Relaxed surfaces of HfW4O12 (I4/mmm)

Miller indices refer to the conventional cell with roughly a = 7.8 Å, c = 7.4 Å. A slab's termination, or an adsorbate's site, needn't be the most stable one. Unless it was free, the lattice is the bulk crystal's, which may come from another functional.

A (211) slab with OH added as an adsorbate (HHf6O73W24, net moment 1 μB), relaxed in r2SCAN+U with the first 30 atoms held:
104
Lattice="10.5879 0 0 0.6093 13.077 0 0 0 24.335" pbc="T T F"
O 1.141 1.249 6.439
O 1.695 7.58 6.479
O 7.26 0.626 6.804
O 6.551 6.418 6.799
O 5.696 9.235 6.803
O 5.445 12.877 6.757
O 5.497 2.732 6.928
W 2.471 5.68 6.867
O 4.199 6.354 6.955
W 8.804 12.233 7.067
O 10.59 12.365 7.127
O 0.717 5.575 7.446
O 3.326 4.074 7.606
Hf 5.484 4.709 7.724
O 3.548 10.669 7.737
W 0.178 1.051 7.827
W 5.802 7.725 7.807
O 7.818 10.817 7.807
Hf 5.429 11.123 7.759
W 5.507 1.179 7.859
W 0.525 7.536 7.873
O 9.319 2.257 8.048
O 9.62 8.68 8.045
O 7.47 4.173 8.1
O 3.921 1.605 8.714
O 4.232 8.146 8.789
O 7.072 8.486 8.856
O 1.492 8.84 8.897
O 1.222 2.295 8.954
O 6.759 1.893 9.069
O 6.226 12.616 9.072
O 5.851 6.123 9.201
W 8.271 3.164 9.339
W 2.958 3.173 9.388
W 3.25 9.667 9.357
W 8.507 9.656 9.431
O 0.126 0.16 9.609
O 4.788 3.982 9.65
O 10.875 6.838 9.716
O 9.837 4.131 9.826
O 5.056 10.532 9.763
O 2.042 4.622 9.973
O 10.323 10.399 9.994
O 2.35 11.065 10.177
O 7.643 10.832 10.472
O 7.278 4.138 10.683
O 9.002 8.361 10.749
O 8.833 1.847 10.768
Hf 0.504 8.675 10.862
W 5.971 11.915 10.932
Hf 0.437 1.813 10.968
W 5.748 5.204 10.983
W 0.428 5.285 10.968
W 0.761 11.819 11.005
O 2.481 2.229 11.123
O 2.613 8.528 11.133
O 4.532 12.971 11.195
O 4.209 6.168 11.406
O 9.407 5.903 11.801
O 9.799 12.415 11.751
O 1.317 0.124 11.874
O 1.575 6.223 12.039
O 0.375 3.664 12.149
O 6.453 0.003 12.19
O 6.75 6.492 12.178
O 0.967 10.276 12.248
W 8.227 0.962 12.497
W 3.23 7.355 12.545
W 8.531 7.35 12.558
O 5.975 10.954 12.62
W 3.053 0.989 12.66
O 4.446 2.112 12.789
O 10.377 8.186 12.846
O 10.059 1.501 12.913
O 5.634 4.406 12.876
O 4.701 8.645 12.959
O 7.568 8.906 13.011
O 7.368 2.371 13.18
O 4.371 12.875 13.779
O 1.918 1.833 13.881
W 0.317 2.934 13.996
W 0.769 9.432 13.979
W 5.979 9.356 14.009
Hf 6.405 12.348 14.123
W 5.694 2.902 14.188
Hf 6.373 5.955 14.192
O 4.058 6.235 14.166
O 8.268 6.463 14.223
O 2.224 8.414 14.177
O 8.63 12.909 14.201
O 0.6 11.348 14.597
O 1.371 4.523 14.663
O 7.569 10.714 14.841
O 5.733 1.232 14.916
O 5.215 10.673 14.976
W 9.369 11.282 14.952
O 3.992 3.553 15.082
O 6.088 7.892 15.058
O 6.492 4.277 15.23
W 3.008 5.062 15.19
O 9.879 9.424 15.207
O 9.799 2.904 15.28
O 2.771 6.095 16.747
H 2.404 6.988 16.671

A (211) slab with OH added as an adsorbate (HHf6O73W24, net moment 1 μB), relaxed in r2SCAN+U with the first 30 atoms held:
104
Lattice="10.5879 0 0 0.6093 13.077 0 0 0 24.335" pbc="T T F"
O 1.141 1.249 6.439
O 1.695 7.58 6.479
O 7.26 0.626 6.804
O 6.551 6.418 6.799
O 5.696 9.235 6.803
O 5.445 12.877 6.757
O 5.497 2.732 6.928
W 2.471 5.68 6.867
O 4.199 6.354 6.955
W 8.804 12.233 7.067
O 10.59 12.365 7.127
O 0.717 5.575 7.446
O 3.326 4.074 7.606
Hf 5.484 4.709 7.724
O 3.548 10.669 7.737
W 0.178 1.051 7.827
W 5.802 7.725 7.807
O 7.818 10.817 7.807
Hf 5.429 11.123 7.759
W 5.507 1.179 7.859
W 0.525 7.536 7.873
O 9.319 2.257 8.048
O 9.62 8.68 8.045
O 7.47 4.173 8.1
O 3.921 1.605 8.714
O 4.232 8.146 8.789
O 7.072 8.486 8.856
O 1.492 8.84 8.897
O 1.222 2.295 8.954
O 6.759 1.893 9.069
O 6.226 12.616 9.072
O 5.85 6.124 9.203
W 8.272 3.163 9.338
W 2.959 3.174 9.388
W 3.251 9.668 9.357
W 8.507 9.657 9.43
O 0.126 0.157 9.608
O 4.788 3.983 9.651
O 10.875 6.84 9.715
O 9.835 4.132 9.822
O 5.056 10.533 9.763
O 2.041 4.621 9.971
O 10.322 10.404 9.991
O 2.349 11.059 10.181
O 7.643 10.833 10.471
O 7.279 4.139 10.682
O 9.006 8.364 10.747
O 8.832 1.847 10.768
Hf 0.507 8.679 10.857
W 5.968 11.918 10.932
Hf 0.436 1.808 10.967
W 5.751 5.206 10.985
W 0.425 5.285 10.963
W 0.757 11.82 11.006
O 2.481 2.228 11.122
O 2.613 8.52 11.141
O 4.531 12.973 11.195
O 4.206 6.162 11.416
O 9.405 5.903 11.794
O 9.799 12.415 11.755
O 1.317 0.123 11.874
O 1.571 6.22 12.036
O 0.375 3.66 12.139
O 6.454 0.003 12.192
O 6.753 6.498 12.175
O 0.966 10.275 12.248
W 8.226 0.968 12.5
W 3.225 7.347 12.553
W 8.537 7.355 12.554
O 5.972 10.955 12.617
W 3.052 0.995 12.663
O 4.44 2.117 12.788
O 10.383 8.183 12.843
O 10.059 1.5 12.916
O 5.642 4.413 12.879
O 4.702 8.64 12.961
O 7.572 8.909 13.003
O 7.366 2.374 13.18
O 4.37 12.874 13.776
O 1.916 1.832 13.883
W 0.315 2.949 13.987
W 0.77 9.43 13.978
W 5.98 9.356 14.003
Hf 6.403 12.35 14.12
W 5.694 2.911 14.196
Hf 6.389 5.96 14.192
O 4.1 6.255 14.185
O 8.283 6.466 14.22
O 2.224 8.408 14.176
O 8.629 12.92 14.208
O 0.602 11.349 14.595
O 1.389 4.506 14.659
O 7.573 10.718 14.83
O 5.72 1.234 14.91
W 9.371 11.29 14.945
O 5.218 10.671 14.976
O 3.994 3.575 15.066
O 6.106 7.9 15.058
O 9.75 2.98 15.228
O 6.503 4.277 15.233
W 3.015 5.088 15.167
O 9.876 9.426 15.198
O 2.771 5.999 16.791
H 2.283 6.834 16.805

A (211) slab with O added as an adsorbate (Hf6O73W24), relaxed in r2SCAN+U with the first 30 atoms held:
103
Lattice="10.5879 0 0 0.6093 13.077 0 0 0 24.335" pbc="T T F"
O 1.141 1.249 6.439
O 1.695 7.58 6.479
O 7.26 0.626 6.804
O 6.551 6.418 6.799
O 5.696 9.235 6.803
O 5.445 12.877 6.757
O 5.497 2.732 6.928
W 2.471 5.68 6.867
O 4.199 6.354 6.955
W 8.804 12.233 7.067
O 10.59 12.365 7.127
O 0.717 5.575 7.446
O 3.326 4.074 7.606
Hf 5.484 4.709 7.724
O 3.548 10.669 7.737
W 0.178 1.051 7.827
W 5.802 7.725 7.807
O 7.818 10.817 7.807
Hf 5.429 11.123 7.759
W 5.507 1.179 7.859
W 0.525 7.536 7.873
O 9.319 2.257 8.048
O 9.62 8.68 8.045
O 7.47 4.173 8.1
O 3.921 1.605 8.714
O 4.232 8.146 8.789
O 7.072 8.486 8.856
O 1.492 8.84 8.897
O 1.222 2.295 8.954
O 6.759 1.893 9.069
O 6.229 12.622 9.074
O 5.835 6.112 9.208
W 8.257 3.145 9.333
W 2.958 3.157 9.394
W 8.559 9.628 9.445
W 3.257 9.673 9.351
O 0.139 0.134 9.595
O 10.787 6.803 9.638
O 4.77 3.974 9.663
O 9.798 4.129 9.787
O 5.071 10.529 9.76
O 2.017 4.638 9.999
O 10.351 10.351 10.016
O 2.382 11.114 10.156
O 7.665 10.814 10.471
O 7.259 4.13 10.688
O 8.855 1.836 10.768
O 9.057 8.335 10.769
W 0.373 5.263 10.874
W 6.005 11.892 10.931
Hf 0.453 1.728 10.976
W 5.738 5.197 10.987
Hf 0.61 8.447 10.986
W 0.774 11.736 10.973
O 2.5 2.21 11.106
O 2.746 8.649 11.121
O 4.57 12.955 11.212
O 4.184 6.157 11.431
O 9.436 5.882 11.77
O 9.846 12.429 11.756
O 1.351 0.098 11.889
O 1.468 6.571 11.851
O 0.439 3.669 12.059
O 6.749 6.502 12.164
O 0.968 10.203 12.227
O 7.099 13.066 12.191
W 8.263 0.941 12.497
W 3.244 7.418 12.521
W 8.527 7.362 12.564
O 5.998 10.944 12.636
W 3.071 0.966 12.666
O 4.463 2.101 12.8
O 10.088 1.535 12.93
O 5.619 4.417 12.887
O 10.327 8.188 12.951
O 4.76 8.623 12.985
O 7.599 8.908 13.016
O 7.397 2.362 13.176
O 4.388 12.866 13.795
O 1.944 1.849 13.876
W 0.38 3.008 13.924
W 6.008 9.357 14.041
W 0.772 9.456 14.004
O 2.256 8.473 14.127
Hf 6.434 12.343 14.123
W 5.742 2.881 14.185
Hf 6.392 5.955 14.182
O 4.022 6.251 14.194
O 8.301 6.402 14.181
O 8.649 12.903 14.205
O 1.508 4.619 14.423
O 0.602 11.385 14.545
O 5.763 1.215 14.915
O 7.584 10.716 14.86
O 5.227 10.661 14.997
W 9.388 11.284 14.986
O 6.142 7.877 15.069
O 9.848 3.142 15.186
O 4.045 3.471 15.176
O 6.525 4.265 15.209
W 3.093 4.988 15.181
O 9.926 9.468 15.3
O 2.863 5.513 16.784

A (211) slab with O added as an adsorbate (Hf6O73W24), relaxed in r2SCAN+U with the first 30 atoms held:
103
Lattice="10.5879 0 0 0.6093 13.077 0 0 0 24.335" pbc="T T F"
O 1.141 1.249 6.439
O 1.695 7.58 6.479
O 7.26 0.626 6.804
O 6.551 6.418 6.799
O 5.696 9.235 6.803
O 5.445 12.877 6.757
O 5.497 2.732 6.928
W 2.471 5.68 6.867
O 4.199 6.354 6.955
W 8.804 12.233 7.067
O 10.59 12.365 7.127
O 0.717 5.575 7.446
O 3.326 4.074 7.606
Hf 5.484 4.709 7.724
O 3.548 10.669 7.737
W 0.178 1.051 7.827
W 5.802 7.725 7.807
O 7.818 10.817 7.807
Hf 5.429 11.123 7.759
W 5.507 1.179 7.859
W 0.525 7.536 7.873
O 9.319 2.257 8.048
O 9.62 8.68 8.045
O 7.47 4.173 8.1
O 3.921 1.605 8.714
O 4.232 8.146 8.789
O 7.072 8.486 8.856
O 1.492 8.84 8.897
O 1.222 2.295 8.954
O 6.759 1.893 9.069
O 6.227 12.616 9.071
O 5.847 6.12 9.206
W 8.269 3.165 9.34
W 2.96 3.173 9.388
W 3.251 9.664 9.354
W 8.51 9.654 9.43
O 0.138 0.15 9.605
O 4.785 3.98 9.652
O 10.863 6.843 9.707
O 9.823 4.154 9.806
O 5.058 10.531 9.763
O 2.039 4.623 9.965
O 10.328 10.396 9.998
O 2.361 11.067 10.179
O 7.649 10.833 10.469
O 7.269 4.131 10.687
O 8.849 1.848 10.767
O 9.002 8.361 10.75
W 0.419 5.286 10.945
Hf 0.504 8.668 10.868
W 5.974 11.914 10.931
Hf 0.45 1.788 10.966
W 5.739 5.202 10.992
W 0.775 11.809 11.004
O 2.494 2.226 11.124
O 2.619 8.527 11.126
O 4.543 12.98 11.198
O 4.199 6.158 11.421
O 9.813 12.417 11.75
O 9.402 5.901 11.794
O 1.328 0.117 11.88
O 1.554 6.239 12.019
O 0.381 3.659 12.108
O 6.746 6.49 12.18
O 0.969 10.271 12.247
O 7.076 13.074 12.189
W 8.244 0.95 12.497
W 3.207 7.358 12.547
W 8.534 7.347 12.556
O 5.976 10.944 12.612
W 3.068 0.995 12.668
O 4.46 2.114 12.809
O 10.372 8.186 12.849
O 10.072 1.509 12.926
O 5.622 4.41 12.897
O 4.703 8.625 12.95
O 7.568 8.897 13.015
O 7.392 2.371 13.176
O 4.378 12.872 13.78
O 1.928 1.842 13.881
W 0.338 2.972 13.96
W 5.97 9.344 14.003
W 0.767 9.434 13.985
O 2.236 8.436 14.134
Hf 6.416 12.334 14.118
W 5.745 2.886 14.202
Hf 6.384 5.959 14.194
O 3.973 6.207 14.198
O 8.27 6.445 14.218
O 8.641 12.902 14.198
O 1.47 4.551 14.54
O 0.599 11.35 14.595
O 7.568 10.709 14.836
O 5.762 1.207 14.908
O 5.21 10.66 14.966
W 9.371 11.274 14.963
O 6.073 7.875 15.051
O 9.794 3.059 15.216
O 4.049 3.444 15.208
O 6.521 4.266 15.227
W 3.079 4.949 15.228
O 9.877 9.423 15.213
O 2.903 5.496 16.829

A (211) slab with OH added as an adsorbate (HHf6O73W24, net moment 1 μB), relaxed in r2SCAN+U with the first 30 atoms held:
104
Lattice="10.5879 0 0 0.6093 13.077 0 0 0 24.335" pbc="T T F"
O 1.141 1.249 6.439
O 1.695 7.58 6.479
O 7.26 0.626 6.804
O 6.551 6.418 6.799
O 5.696 9.235 6.803
O 5.445 12.877 6.757
O 5.497 2.732 6.928
W 2.471 5.68 6.867
O 4.199 6.354 6.955
W 8.804 12.233 7.067
O 10.59 12.365 7.127
O 0.717 5.575 7.446
O 3.326 4.074 7.606
Hf 5.484 4.709 7.724
O 3.548 10.669 7.737
W 0.178 1.051 7.827
W 5.802 7.725 7.807
O 7.818 10.817 7.807
Hf 5.429 11.123 7.759
W 5.507 1.179 7.859
W 0.525 7.536 7.873
O 9.319 2.257 8.048
O 9.62 8.68 8.045
O 7.47 4.173 8.1
O 3.921 1.605 8.714
O 4.232 8.146 8.789
O 7.072 8.486 8.856
O 1.492 8.84 8.897
O 1.222 2.295 8.954
O 6.759 1.893 9.069
O 6.226 12.616 9.071
O 5.846 6.124 9.203
W 8.268 3.159 9.344
W 2.957 3.172 9.389
W 3.251 9.667 9.355
W 8.51 9.653 9.431
O 0.135 0.157 9.605
O 4.784 3.986 9.657
O 10.858 6.829 9.703
O 9.834 4.149 9.826
O 5.059 10.53 9.763
O 2.042 4.621 9.98
O 10.328 10.388 9.989
O 2.359 11.075 10.164
O 7.65 10.836 10.467
O 7.272 4.15 10.682
O 8.845 1.854 10.76
O 8.999 8.361 10.758
Hf 0.502 8.652 10.858
W 5.974 11.917 10.927
Hf 0.439 1.795 10.975
W 5.739 5.21 10.99
W 0.421 5.274 10.959
W 0.768 11.809 10.996
O 2.488 2.227 11.122
O 2.624 8.536 11.119
O 4.53 12.97 11.193
O 4.202 6.183 11.413
O 9.801 12.407 11.731
O 9.408 5.909 11.816
O 1.324 0.115 11.874
O 1.544 6.266 12.019
O 6.445 0.025 12.163
O 0.375 3.662 12.152
O 6.741 6.512 12.189
O 0.976 10.249 12.211
W 8.229 0.931 12.512
W 3.218 7.377 12.542
W 8.53 7.344 12.564
O 6.013 10.954 12.613
W 3.072 0.992 12.656
O 4.465 2.11 12.794
O 10.067 1.482 12.917
O 5.616 4.431 12.888
O 10.362 8.209 12.871
O 4.721 8.652 12.934
O 7.602 8.925 13.04
O 7.406 2.398 13.158
O 4.384 12.881 13.776
O 1.917 1.851 13.865
W 0.298 2.914 14.002
W 5.988 9.354 13.989
W 0.768 9.459 13.968
O 2.251 8.486 14.135
Hf 6.447 12.354 14.113
W 5.759 2.888 14.187
Hf 6.362 5.97 14.2
O 4.019 6.287 14.193
O 8.253 6.457 14.232
O 8.593 12.932 14.167
O 11.088 11.392 14.42
O 1.258 4.598 14.659
W 3.024 4.831 14.792
O 5.768 1.215 14.908
O 7.627 10.754 14.887
O 5.26 10.679 14.966
O 6.084 7.898 15.052
O 4.043 3.414 15.16
O 6.528 4.262 15.214
W 9.385 11.331 15.183
O 9.813 2.802 15.313
O 9.933 9.475 15.286
H 8.792 0.374 16.453
O 9.484 12.506 16.658

A (211) slab with O added as an adsorbate (Hf6O73W24), relaxed in r2SCAN+U with the first 30 atoms held:
103
Lattice="10.5879 0 0 0.6093 13.077 0 0 0 24.335" pbc="T T F"
O 1.141 1.249 6.439
O 1.695 7.58 6.479
O 7.26 0.626 6.804
O 6.551 6.418 6.799
O 5.696 9.235 6.803
O 5.445 12.877 6.757
O 5.497 2.732 6.928
W 2.471 5.68 6.867
O 4.199 6.354 6.955
W 8.804 12.233 7.067
O 10.59 12.365 7.127
O 0.717 5.575 7.446
O 3.326 4.074 7.606
Hf 5.484 4.709 7.724
O 3.548 10.669 7.737
W 0.178 1.051 7.827
W 5.802 7.725 7.807
O 7.818 10.817 7.807
Hf 5.429 11.123 7.759
W 5.507 1.179 7.859
W 0.525 7.536 7.873
O 9.319 2.257 8.048
O 9.62 8.68 8.045
O 7.47 4.173 8.1
O 3.921 1.605 8.714
O 4.232 8.146 8.789
O 7.072 8.486 8.856
O 1.492 8.84 8.897
O 1.222 2.295 8.954
O 6.759 1.893 9.069
O 6.226 12.621 9.075
O 5.839 6.115 9.205
W 8.253 3.145 9.338
W 2.954 3.162 9.395
W 8.555 9.633 9.443
W 3.257 9.672 9.351
O 0.123 0.147 9.601
O 10.795 6.797 9.642
O 4.767 3.983 9.667
O 9.809 4.104 9.809
O 5.069 10.528 9.761
O 2.01 4.634 10.007
O 10.349 10.352 10.005
O 2.378 11.115 10.149
O 7.661 10.816 10.471
O 7.262 4.139 10.684
O 8.843 1.824 10.772
O 9.051 8.338 10.769
W 0.368 5.263 10.899
W 5.998 11.894 10.932
Hf 0.446 1.756 10.978
W 5.735 5.207 10.991
Hf 0.605 8.449 10.968
W 0.771 11.749 10.958
O 2.497 2.221 11.11
O 2.74 8.65 11.12
O 4.561 12.957 11.211
O 4.192 6.186 11.421
O 9.427 5.89 11.766
O 9.83 12.401 11.752
O 1.342 0.108 11.871
O 1.47 6.566 11.863
O 0.427 3.682 12.112
O 6.744 6.521 12.173
O 0.962 10.205 12.205
O 7.087 13.068 12.19
W 8.261 0.912 12.494
W 3.243 7.425 12.527
W 8.519 7.377 12.57
O 6.003 10.942 12.633
W 3.067 0.97 12.661
O 4.466 2.093 12.801
O 10.084 1.511 12.915
O 5.63 4.426 12.885
O 10.331 8.191 12.937
O 4.77 8.628 12.969
O 7.622 8.937 13.032
O 7.412 2.343 13.182
O 4.367 12.864 13.792
O 1.927 1.854 13.867
W 0.33 2.965 13.967
W 6.004 9.361 14.038
W 0.752 9.483 13.976
O 2.255 8.535 14.13
Hf 6.423 12.342 14.127
W 5.76 2.869 14.19
Hf 6.383 5.956 14.187
O 4.054 6.32 14.18
O 8.299 6.406 14.18
O 8.657 12.857 14.195
O 11.065 11.405 14.447
O 1.294 4.663 14.588
W 3.056 4.867 14.766
O 5.767 1.197 14.914
O 7.554 10.763 14.927
O 5.196 10.652 14.979
O 4.045 3.425 15.136
O 6.148 7.883 15.069
O 9.801 2.975 15.236
O 6.538 4.249 15.201
O 9.829 9.493 15.195
W 9.351 11.356 15.229
O 9.464 11.875 16.839

A (211) slab with O added as an adsorbate (Hf6O73W24), relaxed in r2SCAN+U with the first 30 atoms held:
103
Lattice="10.5879 0 0 0.6093 13.077 0 0 0 24.335" pbc="T T F"
O 1.141 1.249 6.439
O 1.695 7.58 6.479
O 7.26 0.626 6.804
O 6.551 6.418 6.799
O 5.696 9.235 6.803
O 5.445 12.877 6.757
O 5.497 2.732 6.928
W 2.471 5.68 6.867
O 4.199 6.354 6.955
W 8.804 12.233 7.067
O 10.59 12.365 7.127
O 0.717 5.575 7.446
O 3.326 4.074 7.606
Hf 5.484 4.709 7.724
O 3.548 10.669 7.737
W 0.178 1.051 7.827
W 5.802 7.725 7.807
O 7.818 10.817 7.807
Hf 5.429 11.123 7.759
W 5.507 1.179 7.859
W 0.525 7.536 7.873
O 9.319 2.257 8.048
O 9.62 8.68 8.045
O 7.47 4.173 8.1
O 3.921 1.605 8.714
O 4.232 8.146 8.789
O 7.072 8.486 8.856
O 1.492 8.84 8.897
O 1.222 2.295 8.954
O 6.759 1.893 9.069
O 6.225 12.625 9.078
O 5.83 6.112 9.2
W 8.251 3.135 9.34
W 2.955 3.138 9.397
W 3.273 9.683 9.356
W 8.575 9.664 9.424
O 0.149 0.157 9.589
O 10.81 6.75 9.615
O 4.762 3.98 9.678
O 9.813 4.096 9.796
O 5.063 10.533 9.759
O 10.256 10.591 9.781
O 2.01 4.641 10.005
O 2.37 11.104 10.166
O 7.635 10.797 10.478
O 7.269 4.148 10.683
O 8.855 1.832 10.771
O 9.187 8.433 10.801
W 0.377 5.206 10.877
W 0.716 11.735 10.88
W 6.008 11.897 10.945
Hf 0.445 1.721 11.01
W 5.737 5.206 10.982
Hf 0.716 8.265 10.98
O 2.489 2.221 11.104
O 2.793 8.671 11.133
O 4.557 12.947 11.218
O 4.217 6.22 11.429
O 9.482 5.926 11.733
O 9.83 12.425 11.736
O 1.352 0.093 11.884
O 1.514 6.575 11.867
O 0.416 3.656 12.107
O 6.769 6.534 12.143
O 0.813 10.111 12.089
O 6.467 0.015 12.17
W 8.254 0.918 12.522
W 8.519 7.393 12.545
W 3.307 7.462 12.554
W 3.062 0.944 12.672
O 6.016 10.955 12.657
O 4.453 2.092 12.801
O 10.082 1.498 12.945
O 5.616 4.449 12.876
O 10.368 8.112 13.036
O 4.828 8.639 13.009
O 7.673 8.952 13.026
O 7.4 2.372 13.163
O 4.368 12.862 13.809
O 1.925 1.854 13.874
W 0.69 9.506 13.91
W 0.332 2.959 13.981
O 8.313 6.398 14.135
O 2.268 8.685 14.086
W 6.062 9.394 14.087
Hf 6.47 12.354 14.137
W 5.748 2.876 14.178
Hf 6.389 5.968 14.174
O 4.06 6.354 14.205
O 8.59 12.869 14.161
O 0.543 11.343 14.271
O 1.297 4.677 14.558
W 3.056 4.88 14.76
O 5.768 1.224 14.924
O 7.583 10.758 14.903
O 5.219 10.651 15.025
O 4.04 3.442 15.138
O 6.211 7.893 15.085
O 6.529 4.272 15.186
O 9.826 2.978 15.27
O 10.058 9.454 15.283
W 9.405 11.394 15.287
O 9.587 11.996 16.849

A (211) slab with O added as an adsorbate (Hf6O73W24), relaxed in r2SCAN+U with the first 30 atoms held:
103
Lattice="10.5879 0 0 0.6093 13.077 0 0 0 24.335" pbc="T T F"
O 1.141 1.249 6.439
O 1.695 7.58 6.479
O 7.26 0.626 6.804
O 6.551 6.418 6.799
O 5.696 9.235 6.803
O 5.445 12.877 6.757
O 5.497 2.732 6.928
W 2.471 5.68 6.867
O 4.199 6.354 6.955
W 8.804 12.233 7.067
O 10.59 12.365 7.127
O 0.717 5.575 7.446
O 3.326 4.074 7.606
Hf 5.484 4.709 7.724
O 3.548 10.669 7.737
W 0.178 1.051 7.827
W 5.802 7.725 7.807
O 7.818 10.817 7.807
Hf 5.429 11.123 7.759
W 5.507 1.179 7.859
W 0.525 7.536 7.873
O 9.319 2.257 8.048
O 9.62 8.68 8.045
O 7.47 4.173 8.1
O 3.921 1.605 8.714
O 4.232 8.146 8.789
O 7.072 8.486 8.856
O 1.492 8.84 8.897
O 1.222 2.295 8.954
O 6.759 1.893 9.069
O 6.225 12.624 9.077
O 5.838 6.111 9.203
W 8.252 3.135 9.333
W 2.958 3.145 9.394
W 3.259 9.674 9.351
W 8.574 9.659 9.421
O 0.153 0.155 9.588
O 10.817 6.754 9.623
O 4.769 3.978 9.672
O 9.81 4.097 9.789
O 5.063 10.532 9.758
O 10.25 10.6 9.785
O 2.012 4.633 10.005
O 2.378 11.106 10.169
O 7.638 10.803 10.478
O 7.274 4.139 10.685
O 8.857 1.826 10.768
O 9.169 8.423 10.79
W 0.368 5.207 10.876
W 0.726 11.725 10.88
W 6.012 11.883 10.935
Hf 0.459 1.714 11.003
W 5.75 5.204 10.983
Hf 0.693 8.256 11.036
O 2.501 2.211 11.107
O 2.778 8.648 11.129
O 4.568 12.944 11.224
O 4.214 6.194 11.424
O 9.468 5.91 11.733
O 9.822 12.419 11.739
O 1.359 0.085 11.888
O 1.513 6.536 11.88
O 0.421 3.651 12.101
O 0.809 10.123 12.085
O 6.772 6.527 12.153
O 7.087 13.07 12.191
W 8.266 0.908 12.487
W 3.295 7.434 12.543
W 8.543 7.395 12.565
W 3.068 0.945 12.666
O 6.015 10.945 12.651
O 4.465 2.083 12.805
O 10.087 1.497 12.931
O 5.632 4.433 12.876
O 10.372 8.092 13.005
O 4.819 8.627 12.976
O 7.665 8.953 13.032
O 7.414 2.348 13.17
O 4.374 12.856 13.81
O 1.932 1.849 13.87
W 0.756 9.497 13.917
W 0.336 2.954 13.972
O 8.323 6.395 14.149
O 2.302 8.63 14.094
W 6.042 9.371 14.052
Hf 6.438 12.351 14.134
W 5.767 2.865 14.178
Hf 6.4 5.955 14.169
O 4.073 6.33 14.196
O 8.656 12.869 14.19
O 11.059 11.425 14.342
O 1.311 4.658 14.564
W 3.071 4.86 14.76
O 5.778 1.203 14.921
O 7.579 10.772 14.936
O 5.222 10.643 15.002
O 4.058 3.424 15.142
O 6.197 7.883 15.066
O 6.549 4.254 15.183
O 9.877 9.515 15.188
W 9.382 11.37 15.203
O 9.82 2.975 15.252
O 9.545 11.903 16.803

A (211) slab with O added as an adsorbate (Hf6O73W24, net moment 2 μB), relaxed in r2SCAN+U with the first 30 atoms held:
103
Lattice="10.5879 0 0 0.6093 13.077 0 0 0 24.335" pbc="T T F"
O 1.141 1.249 6.439
O 1.695 7.58 6.479
O 7.26 0.626 6.804
O 6.551 6.418 6.799
O 5.696 9.235 6.803
O 5.445 12.877 6.757
O 5.497 2.732 6.928
W 2.471 5.68 6.867
O 4.199 6.354 6.955
W 8.804 12.233 7.067
O 10.59 12.365 7.127
O 0.717 5.575 7.446
O 3.326 4.074 7.606
Hf 5.484 4.709 7.724
O 3.548 10.669 7.737
W 0.178 1.051 7.827
W 5.802 7.725 7.807
O 7.818 10.817 7.807
Hf 5.429 11.123 7.759
W 5.507 1.179 7.859
W 0.525 7.536 7.873
O 9.319 2.257 8.048
O 9.62 8.68 8.045
O 7.47 4.173 8.1
O 3.921 1.605 8.714
O 4.232 8.146 8.789
O 7.072 8.486 8.856
O 1.492 8.84 8.897
O 1.222 2.295 8.954
O 6.759 1.893 9.069
O 6.225 12.616 9.077
O 5.816 6.118 9.207
W 8.251 3.152 9.347
W 3.253 9.675 9.344
W 2.964 3.167 9.396
W 8.541 9.636 9.445
O 0.114 0.147 9.611
O 4.771 3.969 9.64
O 10.832 6.805 9.659
O 9.863 4.059 9.835
O 5.064 10.529 9.762
O 10.34 10.337 10.043
O 2.02 4.652 10.055
O 2.37 11.117 10.139
O 7.65 10.81 10.478
O 7.323 4.082 10.694
O 8.849 1.795 10.778
O 9.015 8.312 10.761
W 0.358 5.261 10.915
W 5.981 11.904 10.927
Hf 0.428 1.787 10.957
W 5.791 5.179 10.982
Hf 0.577 8.494 10.958
W 0.781 11.768 10.978
O 2.503 2.234 11.115
O 2.717 8.659 11.117
O 4.557 12.976 11.206
O 4.146 6.276 11.471
O 9.483 5.915 11.789
O 9.828 12.383 11.776
O 1.337 0.13 11.868
O 1.466 6.671 11.95
O 0.43 3.672 12.131
O 6.735 6.572 12.2
O 1.01 10.233 12.228
O 7.083 13.06 12.191
W 8.267 0.907 12.494
W 3.241 7.403 12.475
W 8.487 7.423 12.588
O 5.954 10.952 12.635
W 3.061 0.998 12.659
O 4.466 2.117 12.808
O 10.081 1.506 12.925
O 5.629 4.46 12.887
O 10.275 8.286 12.923
O 4.662 8.656 12.991
O 7.568 8.992 13.009
O 7.407 2.342 13.174
O 4.369 12.883 13.782
O 1.931 1.857 13.884
W 0.324 2.959 13.974
W 5.956 9.393 14.022
W 0.736 9.504 13.989
O 2.201 8.484 14.092
Hf 6.419 12.369 14.119
W 5.769 2.882 14.188
Hf 6.378 5.976 14.182
O 4.055 6.332 14.179
O 8.325 6.452 14.166
O 8.64 12.862 14.206
O 11.035 11.421 14.459
O 1.3 4.654 14.599
W 3.058 4.88 14.777
O 5.763 1.213 14.919
O 7.517 10.777 14.93
O 6.135 7.903 15.037
O 5.161 10.655 14.99
O 9.781 2.998 15.231
O 4.063 3.45 15.15
O 6.563 4.266 15.185
O 9.812 9.505 15.22
W 9.321 11.357 15.245
O 9.429 11.879 16.854
